Relaxed structures from a DFT study of HCO adsorbed on Si/Ti-terminated C54-TiSi2(131) (axes a < b < c)

They can include metastable forms and reference structures, such as a clean host or a free molecule. Learned potentials proposed many of the starting structures, and made any amorphous part.

A slab (CHOSi48Ti24), relaxed in rev-vdW-DF2 with the first 36 atoms held:
75
Lattice="11.2998 0 0 -0.3276 9.7828 0 0 0 22.5" pbc="T T F"
Ti 2.534 0.134 6.02
Si -0.004 1.211 6
Si 8.731 2.317 6.04
Ti 6.192 3.394 6.02
Si 3.653 4.472 6
Si 1.088 5.578 6.04
Ti 9.849 6.655 6.02
Si 7.311 7.733 6
Si 4.746 8.839 6.04
Si 6.667 0.95 6.576
Si 4.103 2.057 6.615
Ti 1.564 3.134 6.596
Si 10.325 4.211 6.576
Si 7.76 5.317 6.615
Ti 5.221 6.395 6.596
Si 2.682 7.472 6.576
Si 0.117 8.578 6.615
Ti 8.879 9.656 6.596
Si 4.083 0.167 8.302
Si 1.518 1.274 8.342
Ti 10.279 2.351 8.322
Si 7.74 3.428 8.302
Si 5.175 4.535 8.342
Ti 2.636 5.612 8.322
Si 0.098 6.689 8.302
Si 8.832 7.796 8.342
Ti 6.294 8.873 8.322
Si 8.189 1.013 8.918
Ti 5.651 2.09 8.898
Si 3.112 3.168 8.878
Si 0.547 4.274 8.918
Ti 9.308 5.351 8.898
Si 6.769 6.428 8.878
Si 4.204 7.535 8.918
Ti 1.666 8.612 8.898
Si 10.427 9.69 8.878
Si 0.512 2.381 10.617
Si 4.17 5.661 10.626
Si 7.834 8.909 10.613
Si 5.593 0.253 10.666
Ti 3.034 1.325 10.661
Si 9.258 3.519 10.681
Ti 6.705 4.59 10.68
Si 1.615 6.777 10.681
Ti 10.362 7.847 10.677
Ti 9.72 1.036 11.24
Si 7.201 2.143 11.174
Si 4.584 3.268 11.246
Ti 2.084 4.303 11.207
Si 10.887 5.41 11.176
Ti 5.744 7.571 11.222
Si 3.237 8.67 11.186
Si 8.261 6.522 11.306
Si 0.622 9.779 11.287
Si 4.617 1.303 12.85
Ti 7.147 0.307 12.941
Ti 10.829 3.554 12.876
Si 8.345 4.508 12.913
Ti 3.158 6.802 12.894
Si 0.699 7.79 12.906
Si 1.994 2.475 12.986
Si 5.628 5.731 12.957
Si 9.324 8.945 12.952
Si 0.049 1.03 13.498
Si 8.973 2.063 13.527
Si 3.612 4.303 13.47
Si 1.121 5.367 13.541
Ti 9.869 6.503 13.459
Si 7.304 7.536 13.498
Si 4.728 8.672 13.502
Ti 2.222 9.772 13.455
Ti 6.182 3.213 13.571
C 7.444 1.669 14.593
H 7.19 0.631 14.985
O 6.858 2.674 15.277

A slab (CHOSi48Ti24), relaxed in rev-vdW-DF2 with the first 36 atoms held:
75
Lattice="11.2998 0 0 -0.3276 9.7828 0 0 0 22.5" pbc="T T F"
Ti 2.534 0.134 6.02
Si -0.004 1.211 6
Si 8.731 2.317 6.04
Ti 6.192 3.394 6.02
Si 3.653 4.472 6
Si 1.088 5.578 6.04
Ti 9.849 6.655 6.02
Si 7.311 7.733 6
Si 4.746 8.839 6.04
Si 6.667 0.95 6.576
Si 4.103 2.057 6.615
Ti 1.564 3.134 6.596
Si 10.325 4.211 6.576
Si 7.76 5.317 6.615
Ti 5.221 6.395 6.596
Si 2.682 7.472 6.576
Si 0.117 8.578 6.615
Ti 8.879 9.656 6.596
Si 4.083 0.167 8.302
Si 1.518 1.274 8.342
Ti 10.279 2.351 8.322
Si 7.74 3.428 8.302
Si 5.175 4.535 8.342
Ti 2.636 5.612 8.322
Si 0.098 6.689 8.302
Si 8.832 7.796 8.342
Ti 6.294 8.873 8.322
Si 8.189 1.013 8.918
Ti 5.651 2.09 8.898
Si 3.112 3.168 8.878
Si 0.547 4.274 8.918
Ti 9.308 5.351 8.898
Si 6.769 6.428 8.878
Si 4.204 7.535 8.918
Ti 1.666 8.612 8.898
Si 10.427 9.69 8.878
Si 0.518 2.401 10.623
Si 4.178 5.642 10.626
Si 7.825 8.909 10.614
Si 5.597 0.249 10.67
Ti 3.05 1.319 10.662
Si 9.267 3.514 10.68
Ti 6.715 4.58 10.663
Si 1.606 6.782 10.686
Ti 10.354 7.85 10.676
Si 0.951 0.001 11.248
Ti 9.736 1.036 11.185
Si 7.263 2.118 11.165
Si 10.879 5.408 11.186
Ti 5.737 7.567 11.218
Si 3.238 8.666 11.186
Si 4.635 3.238 11.269
Ti 2.096 4.304 11.28
Si 8.256 6.527 11.273
Ti 7.131 0.259 12.883
Si 4.671 1.295 12.912
Si 1.97 2.416 12.937
Ti 10.785 3.536 12.907
Si 8.346 4.552 12.862
Ti 3.126 6.826 12.895
Si 0.666 7.837 12.913
Si 5.599 5.722 12.954
Si 9.272 9.002 12.957
Ti 2.546 0.002 13.439
Ti 9.835 6.54 13.45
Si 11.242 1.035 13.465
Si 8.758 2.062 13.492
Si 0.996 5.452 13.512
Si 7.258 7.537 13.486
Ti 6.225 3.244 13.555
Si 3.553 4.389 13.595
Si 4.756 8.632 13.551
C 4.405 3.272 14.869
H 3.839 2.477 15.379
O 5.619 3.535 15.352

A slab (CHOSi48Ti24), relaxed in rev-vdW-DF2 with the first 36 atoms held:
75
Lattice="11.2998 0 0 -0.3276 9.7828 0 0 0 22.5" pbc="T T F"
Ti 2.534 0.134 6.02
Si -0.004 1.211 6
Si 8.731 2.317 6.04
Ti 6.192 3.394 6.02
Si 3.653 4.472 6
Si 1.088 5.578 6.04
Ti 9.849 6.655 6.02
Si 7.311 7.733 6
Si 4.746 8.839 6.04
Si 6.667 0.95 6.576
Si 4.103 2.057 6.615
Ti 1.564 3.134 6.596
Si 10.325 4.211 6.576
Si 7.76 5.317 6.615
Ti 5.221 6.395 6.596
Si 2.682 7.472 6.576
Si 0.117 8.578 6.615
Ti 8.879 9.656 6.596
Si 4.083 0.167 8.302
Si 1.518 1.274 8.342
Ti 10.279 2.351 8.322
Si 7.74 3.428 8.302
Si 5.175 4.535 8.342
Ti 2.636 5.612 8.322
Si 0.098 6.689 8.302
Si 8.832 7.796 8.342
Ti 6.294 8.873 8.322
Si 8.189 1.013 8.918
Ti 5.651 2.09 8.898
Si 3.112 3.168 8.878
Si 0.547 4.274 8.918
Ti 9.308 5.351 8.898
Si 6.769 6.428 8.878
Si 4.204 7.535 8.918
Ti 1.666 8.612 8.898
Si 10.427 9.69 8.878
Si 0.507 2.394 10.618
Si 4.178 5.68 10.617
Si 5.584 0.266 10.689
Ti 3.037 1.339 10.673
Si 9.258 3.51 10.671
Ti 6.702 4.58 10.679
Si 1.611 6.77 10.665
Ti 10.369 7.833 10.65
Si 7.828 8.905 10.672
Ti 9.73 1.04 11.231
Si 7.229 2.136 11.197
Si 4.596 3.286 11.245
Ti 2.087 4.312 11.194
Si 10.89 5.39 11.163
Si 8.305 6.486 11.19
Si 3.203 8.671 11.154
Si 0.927 0.014 11.285
Ti 5.733 7.6 11.371
Si 4.598 1.361 12.88
Ti 10.778 3.546 12.883
Si 8.317 4.56 12.939
Ti 3.143 6.796 12.883
Si 0.702 7.802 12.869
Ti 7.102 0.261 12.961
Si 1.959 2.494 12.953
Si 5.624 5.668 12.973
Si 9.401 8.952 12.951
Ti 2.5 0.029 13.426
Ti 9.901 6.503 13.409
Si -0.03 1.086 13.511
Si 8.716 2.119 13.508
Ti 6.202 3.259 13.453
Si 3.584 4.314 13.498
Si 1.118 5.361 13.517
Si 7.421 7.389 13.514
Si 4.548 8.773 13.53
C 7.01 8.704 14.742
O 5.753 9.276 14.774
H 7.64 9.025 15.581

A slab (CHOSi48Ti24), relaxed in rev-vdW-DF2 with the first 36 atoms held:
75
Lattice="11.2998 0 0 -0.3276 9.7828 0 0 0 22.5" pbc="T T F"
Ti 2.534 0.134 6.02
Si -0.004 1.211 6
Si 8.731 2.317 6.04
Ti 6.192 3.394 6.02
Si 3.653 4.472 6
Si 1.088 5.578 6.04
Ti 9.849 6.655 6.02
Si 7.311 7.733 6
Si 4.746 8.839 6.04
Si 6.667 0.95 6.576
Si 4.103 2.057 6.615
Ti 1.564 3.134 6.596
Si 10.325 4.211 6.576
Si 7.76 5.317 6.615
Ti 5.221 6.395 6.596
Si 2.682 7.472 6.576
Si 0.117 8.578 6.615
Ti 8.879 9.656 6.596
Si 4.083 0.167 8.302
Si 1.518 1.274 8.342
Ti 10.279 2.351 8.322
Si 7.74 3.428 8.302
Si 5.175 4.535 8.342
Ti 2.636 5.612 8.322
Si 0.098 6.689 8.302
Si 8.832 7.796 8.342
Ti 6.294 8.873 8.322
Si 8.189 1.013 8.918
Ti 5.651 2.09 8.898
Si 3.112 3.168 8.878
Si 0.547 4.274 8.918
Ti 9.308 5.351 8.898
Si 6.769 6.428 8.878
Si 4.204 7.535 8.918
Ti 1.666 8.612 8.898
Si 10.427 9.69 8.878
Si 0.512 2.391 10.627
Si 4.159 5.658 10.643
Si 1.631 6.762 10.648
Ti 10.347 7.84 10.635
Si 7.84 8.905 10.602
Si 5.608 0.266 10.692
Ti 3.045 1.33 10.692
Si 9.258 3.519 10.675
Ti 6.7 4.589 10.668
Si 0.926 0.003 11.243
Ti 9.725 1.047 11.211
Si 7.227 2.166 11.172
Ti 2.076 4.295 11.231
Si 10.883 5.406 11.185
Ti 5.752 7.561 11.215
Si 3.241 8.671 11.212
Si 4.594 3.261 11.322
Si 8.262 6.519 11.281
Si 0.583 7.779 12.745
Ti 7.219 0.315 12.849
Ti 10.803 3.537 12.882
Si 8.33 4.533 12.904
Si 5.645 5.691 12.936
Si 4.675 1.215 12.963
Si 1.988 2.458 12.992
Ti 3.114 6.894 13.036
Si 9.345 8.997 12.979
Si -0.016 1.063 13.49
Si 8.769 2.134 13.538
Ti 6.204 3.245 13.455
Si 3.619 4.339 13.533
Si 1.067 5.393 13.526
Ti 9.847 6.507 13.455
Si 7.38 7.548 13.485
Ti 2.173 9.668 13.482
Si 5.121 8.568 13.576
O 2.777 8.319 14.745
C 4.03 7.748 14.831
H 4.274 7.241 15.77

A slab (CHOSi48Ti24), relaxed in rev-vdW-DF2 with the first 36 atoms held:
75
Lattice="11.2998 0 0 -0.3276 9.7828 0 0 0 22.5" pbc="T T F"
Ti 2.534 0.134 6.02
Si -0.004 1.211 6
Si 8.731 2.317 6.04
Ti 6.192 3.394 6.02
Si 3.653 4.472 6
Si 1.088 5.578 6.04
Ti 9.849 6.655 6.02
Si 7.311 7.733 6
Si 4.746 8.839 6.04
Si 6.667 0.95 6.576
Si 4.103 2.057 6.615
Ti 1.564 3.134 6.596
Si 10.325 4.211 6.576
Si 7.76 5.317 6.615
Ti 5.221 6.395 6.596
Si 2.682 7.472 6.576
Si 0.117 8.578 6.615
Ti 8.879 9.656 6.596
Si 4.083 0.167 8.302
Si 1.518 1.274 8.342
Ti 10.279 2.351 8.322
Si 7.74 3.428 8.302
Si 5.175 4.535 8.342
Ti 2.636 5.612 8.322
Si 0.098 6.689 8.302
Si 8.832 7.796 8.342
Ti 6.294 8.873 8.322
Si 8.189 1.013 8.918
Ti 5.651 2.09 8.898
Si 3.112 3.168 8.878
Si 0.547 4.274 8.918
Ti 9.308 5.351 8.898
Si 6.769 6.428 8.878
Si 4.204 7.535 8.918
Ti 1.666 8.612 8.898
Si 10.427 9.69 8.878
Ti 3.033 1.325 10.636
Si 0.523 2.387 10.609
Si 4.173 5.651 10.629
Si 7.819 8.911 10.638
Si 5.618 0.243 10.67
Si 9.26 3.514 10.664
Ti 6.708 4.58 10.684
Si 1.611 6.778 10.68
Ti 10.357 7.849 10.67
Ti 9.738 1.04 11.202
Si 7.226 2.127 11.224
Si 4.608 3.261 11.247
Ti 2.085 4.304 11.208
Si 10.88 5.417 11.174
Si 3.24 8.672 11.192
Si 0.942 0.008 11.292
Si 8.254 6.523 11.288
Ti 5.736 7.554 11.251
Si 4.537 1.311 12.765
Ti 10.825 3.563 12.856
Si 8.312 4.588 12.927
Ti 3.154 6.786 12.881
Si 0.691 7.803 12.898
Si 9.308 8.967 12.924
Si 1.992 2.473 12.983
Si 5.641 5.686 13.003
Ti 7.127 0.317 13.06
Si 8.857 2.214 13.437
Ti 2.516 0.003 13.458
Si -0.014 1.067 13.485
Ti 6.252 3.115 13.522
Si 3.612 4.321 13.524
Si 1.109 5.381 13.525
Ti 9.869 6.527 13.455
Si 7.284 7.582 13.527
Si 4.686 8.676 13.503
O 6.395 1.419 14.644
C 7.677 1.909 14.837
H 8.016 1.915 15.883
